Relaxed structures: Fm-3m CdF2(111) on I-42d CuGaSe2(110)

7 cells of CdF2(111) on 2 of CuGaSe2(110), with [1-21] along [1-11]; the film is strained by +4.8% and −5.0% in the plane and +0.6% along its normal. The learned potential PET-MAD placed the film on the substrate, for up to three pairs of terminations. DFT then relaxed up to 6 Å on each side of the interface, with the rest of the substrate held and the rest of the film rigid, and the same atoms of each slab alone.

The interface (42 Cd, 24 Cu, 84 F, 24 Ga and 48 Se atoms), relaxed in r2SCAN+rVV10:
222
Lattice="6.7912 0 0 2.4254 12.8617 0 0 0 56" pbc="T T F"
Se 3.39 2.473 7.189
Se 7.999 8.904 7.189
Se 5.645 5.7 7.531
Se 3.462 12.131 7.531
Ga 3.076 0.388 8.11
Cu 5.298 3.41 8.135
Ga 7.685 6.819 8.11
Cu 3.115 9.841 8.135
Cu 2.5 3.028 9.331
Cu 7.108 9.459 9.331
Ga 6.724 0.004 9.529
Se 6.889 2.422 9.544
Se 2.306 5.522 9.54
Ga 4.541 6.434 9.529
Se 4.706 8.853 9.544
Se 6.915 11.953 9.54
Se 3.437 2.401 11.475
Ga 5.724 3.226 11.499
Se 5.72 5.647 11.519
Cu 7.997 6.423 11.484
Se 8.046 8.832 11.475
Ga 3.541 9.657 11.499
Se 3.537 12.078 11.519
Cu 5.814 12.854 11.484
Cu 0 0 13.478
Se 6.813 2.399 13.493
Ga 2.304 3.215 13.478
Se 2.343 5.639 13.463
Cu 4.608 6.431 13.478
Se 4.63 8.83 13.493
Ga 6.912 9.646 13.478
Se 6.952 12.07 13.463
Se 5.721 5.615 15.441
Se 3.538 12.045 15.441
Ga 3.396 0 15.456
Se 3.435 2.424 15.471
Cu 5.7 3.215 15.456
Ga 1.213 6.431 15.456
Se 8.043 8.855 15.471
Cu 3.517 9.646 15.456
Ga 0 0 17.434
Se 6.831 2.424 17.418
Cu 2.304 3.215 17.434
Se 2.326 5.615 17.449
Ga 4.608 6.431 17.434
Se 4.647 8.855 17.418
Cu 6.912 9.646 17.434
Se 6.934 12.045 17.449
Cu 3.396 0 19.412
Se 3.417 2.399 19.396
Ga 5.7 3.215 19.412
Se 5.739 5.639 19.427
Cu 1.213 6.431 19.412
Se 8.025 8.83 19.396
Ga 3.517 9.646 19.412
Se 3.556 12.07 19.427
Cu 0 0 21.389
Se 6.813 2.399 21.405
Ga 2.304 3.215 21.389
Se 2.343 5.639 21.374
Cu 4.608 6.431 21.389
Se 4.63 8.83 21.405
Ga 6.912 9.646 21.389
Se 6.952 12.07 21.374
Ga 3.396 0 23.367
Se 3.435 2.424 23.383
Cu 5.7 3.215 23.367
Se 5.721 5.615 23.352
Ga 1.213 6.431 23.367
Se 8.043 8.855 23.383
Cu 3.517 9.646 23.367
Se 3.538 12.045 23.352
Ga 6.786 0.01 25.349
Cu 2.263 3.236 25.305
Se 4.643 8.867 25.325
Cu 6.912 9.647 25.349
Se 6.794 2.434 25.372
Se 2.341 5.627 25.378
Ga 4.631 6.435 25.355
Se 6.925 12.046 25.389
Se 3.371 2.353 27.238
Se 5.843 5.628 27.308
Se 8.028 8.8 27.306
Ga 3.501 9.674 27.316
Ga 5.624 3.205 27.385
Cu 1.358 6.407 27.448
Se 3.537 12.105 27.369
Cu 5.848 12.817 27.422
Cu 4.288 6.581 28.753
Cu 6.421 0.181 28.964
Ga 2.177 3.265 29.11
Ga 6.808 9.737 29.146
Se 4.554 8.873 29.313
Se 6.681 2.49 29.472
Se 2.326 5.59 29.479
Se 6.795 12.055 29.505
F 2.809 2.216 30.49
F 7.516 9.161 30.804
F 3.64 11.794 31.454
F 4.45 4.471 31.618
F 7.423 6.397 31.776
F 4.738 0.867 31.979
F 3.968 8.018 31.985
Cd 5.893 11.962 32.11
Cd 2.911 6.134 32.191
Cd 2.851 9.898 32.292
Cd 6.849 0.6 32.361
Cd 6.515 4.59 32.446
Cd 3.596 2.661 32.485
Cd 6.219 8.119 32.46
F 2.184 0.918 33.028
F 1.926 4.169 32.981
F 5.202 10.061 32.964
F 8.171 11.486 33.002
F 5.975 2.625 33.17
F 8.361 8.355 33.207
F 5.24 6.235 33.322
F 2.902 6.318 34.496
F 2.949 10.07 34.645
F 6.03 11.959 34.578
F 6.903 0.722 34.658
F 3.488 2.68 34.705
F 6.67 4.544 34.801
F 6.261 8.261 34.756
Cd 2.392 0.825 35.439
Cd 1.832 8.207 35.434
Cd 5.086 10.073 35.447
Cd 8.307 11.811 35.406
Cd 5.702 2.648 35.489
Cd 2.092 4.518 35.46
Cd 5.342 6.371 35.519
F 4.656 0.81 36.244
F 1.14 2.618 36.213
F 4.319 4.525 36.246
F 4.027 8.146 36.234
F 7.344 10.031 36.229
F 7.626 6.386 36.275
F 3.822 11.855 36.267
F 2.447 0.931 37.778
F 5.704 2.768 37.778
F 2.17 4.605 37.778
F 5.427 6.443 37.778
F 1.893 8.28 37.778
F 5.15 10.118 37.778
F 8.407 11.955 37.778
Cd 4.697 0.908 38.566
Cd 1.162 2.746 38.566
Cd 4.419 4.583 38.566
Cd 7.676 6.42 38.566
Cd 4.142 8.258 38.566
Cd 7.399 10.095 38.566
Cd 3.865 11.933 38.566
F 6.947 0.885 39.355
F 3.413 2.723 39.355
F 6.67 4.56 39.355
F 3.135 6.397 39.355
F 6.392 8.235 39.355
F 2.858 10.072 39.355
F 6.115 11.91 39.355
F 4.711 0.931 40.901
F 1.177 2.768 40.901
F 4.434 4.605 40.901
F 7.691 6.443 40.901
F 4.157 8.28 40.901
F 7.414 10.118 40.901
F 3.88 11.955 40.901
Cd 6.96 0.908 41.69
Cd 3.426 2.746 41.69
Cd 6.683 4.583 41.69
Cd 3.149 6.42 41.69
Cd 6.406 8.258 41.69
Cd 2.872 10.095 41.69
Cd 6.129 11.933 41.69
F 2.419 0.885 42.479
F 5.676 2.723 42.479
F 2.142 4.56 42.479
F 5.399 6.397 42.479
F 1.865 8.235 42.479
F 5.122 10.072 42.479
F 8.379 11.91 42.479
F 0.226 0.985 44.008
F 3.483 2.822 44.008
F 6.74 4.66 44.008
F 3.205 6.497 44.008
F 6.463 8.335 44.008
F 2.928 10.172 44.008
F 6.185 12.009 44.008
Cd 2.486 0.974 44.8
Cd 5.743 2.811 44.8
Cd 2.209 4.649 44.8
Cd 5.466 6.486 44.8
Cd 1.932 8.323 44.8
Cd 5.189 10.161 44.8
Cd 8.446 11.998 44.8
F 4.744 0.959 45.576
F 1.21 2.797 45.576
F 4.467 4.634 45.576
F 7.724 6.471 45.576
F 4.19 8.309 45.576
F 7.447 10.146 45.576
F 3.913 11.984 45.576
F 2.55 1.053 47.11
F 5.807 2.89 47.11
F 2.272 4.728 47.11
F 5.529 6.565 47.11
F 1.995 8.402 47.11
F 5.252 10.24 47.11
F 8.509 12.077 47.11
Cd 4.811 1.051 47.916
Cd 1.277 2.889 47.916
Cd 4.534 4.726 47.916
Cd 7.791 6.563 47.916
Cd 4.257 8.401 47.916
Cd 7.514 10.238 47.916
Cd 3.98 12.075 47.916
F 0.311 1.068 48.716
F 3.568 2.905 48.716
F 6.826 4.742 48.716
F 3.291 6.58 48.716
F 6.548 8.417 48.716
F 3.014 10.255 48.716
F 6.271 12.092 48.716

The strained slab of Fm-3m CdF2(111) alone (42 Cd and 84 F atoms), relaxed in r2SCAN+rVV10:
126
Lattice="6.7912 0 0 2.4254 12.8617 0 0 0 30.24" pbc="T T F"
F 4.559 0.749 6.544
F 1.025 2.586 6.544
F 4.281 4.424 6.546
F 7.539 6.262 6.544
F 4.004 8.098 6.545
F 7.262 9.937 6.546
F 3.726 11.773 6.546
Cd 6.851 0.763 7.343
Cd 3.317 2.6 7.344
Cd 6.575 4.438 7.343
Cd 3.04 6.275 7.345
Cd 6.298 8.113 7.343
Cd 2.763 9.95 7.345
Cd 6.02 11.788 7.344
F 2.315 0.755 8.126
F 5.573 2.593 8.126
F 2.039 4.43 8.126
F 5.296 6.267 8.126
F 1.761 8.104 8.127
F 5.019 9.942 8.126
F 8.275 11.78 8.127
F 6.913 0.852 9.665
F 3.379 2.688 9.666
F 6.636 4.526 9.666
F 3.103 6.363 9.667
F 6.359 8.201 9.665
F 2.825 10.038 9.667
F 6.081 11.876 9.666
Cd 2.38 0.838 10.452
Cd 5.637 2.675 10.452
Cd 2.104 4.513 10.452
Cd 5.361 6.351 10.452
Cd 1.826 8.187 10.452
Cd 5.083 10.025 10.452
Cd 8.339 11.863 10.452
F 4.637 0.825 11.237
F 1.103 2.663 11.237
F 4.362 4.5 11.237
F 7.617 6.336 11.237
F 4.084 8.175 11.237
F 7.34 10.012 11.237
F 3.806 11.849 11.237
F 2.447 0.927 12.769
F 5.704 2.765 12.769
F 2.17 4.602 12.769
F 5.427 6.439 12.769
F 1.892 8.277 12.769
F 5.149 10.114 12.769
F 8.407 11.952 12.769
Cd 4.696 0.905 13.558
Cd 1.162 2.742 13.558
Cd 4.419 4.58 13.558
Cd 7.676 6.417 13.558
Cd 4.141 8.255 13.558
Cd 7.399 10.092 13.558
Cd 3.864 11.929 13.558
F 6.946 0.882 14.346
F 3.412 2.719 14.346
F 6.669 4.557 14.346
F 3.135 6.394 14.346
F 6.392 8.232 14.346
F 2.858 10.069 14.346
F 6.115 11.906 14.346
F 4.711 0.927 15.893
F 1.176 2.765 15.893
F 4.434 4.602 15.893
F 7.691 6.439 15.893
F 4.156 8.277 15.893
F 7.413 10.114 15.893
F 3.879 11.952 15.893
Cd 6.96 0.905 16.682
Cd 3.425 2.742 16.682
Cd 6.683 4.58 16.682
Cd 3.148 6.417 16.682
Cd 6.405 8.255 16.682
Cd 2.871 10.092 16.682
Cd 6.128 11.929 16.682
F 2.419 0.882 17.47
F 5.676 2.719 17.47
F 2.142 4.557 17.47
F 5.399 6.394 17.47
F 1.864 8.232 17.47
F 5.121 10.069 17.47
F 8.378 11.906 17.47
F 0.225 0.982 18.999
F 3.482 2.819 18.999
F 6.739 4.657 18.999
F 3.205 6.494 18.999
F 6.462 8.331 18.999
F 2.928 10.169 18.999
F 6.185 12.006 18.999
Cd 2.486 0.971 19.791
Cd 5.743 2.808 19.791
Cd 2.209 4.646 19.791
Cd 5.466 6.483 19.791
Cd 1.932 8.32 19.791
Cd 5.189 10.158 19.791
Cd 8.445 11.995 19.791
F 4.744 0.956 20.567
F 1.21 2.793 20.567
F 4.466 4.631 20.567
F 7.723 6.468 20.567
F 4.189 8.306 20.567
F 7.446 10.143 20.567
F 3.912 11.98 20.567
F 2.549 1.049 22.102
F 5.806 2.887 22.102
F 2.272 4.724 22.102
F 5.529 6.562 22.102
F 1.995 8.399 22.102
F 5.252 10.236 22.102
F 8.509 12.074 22.102
Cd 4.811 1.048 22.907
Cd 1.277 2.885 22.907
Cd 4.534 4.723 22.907
Cd 7.791 6.56 22.907
Cd 4.256 8.397 22.907
Cd 7.513 10.235 22.907
Cd 3.979 12.072 22.907
F 0.311 1.064 23.707
F 3.568 2.902 23.707
F 6.825 4.739 23.707
F 3.291 6.577 23.707
F 6.548 8.414 23.707
F 3.014 10.251 23.707
F 6.271 12.089 23.707
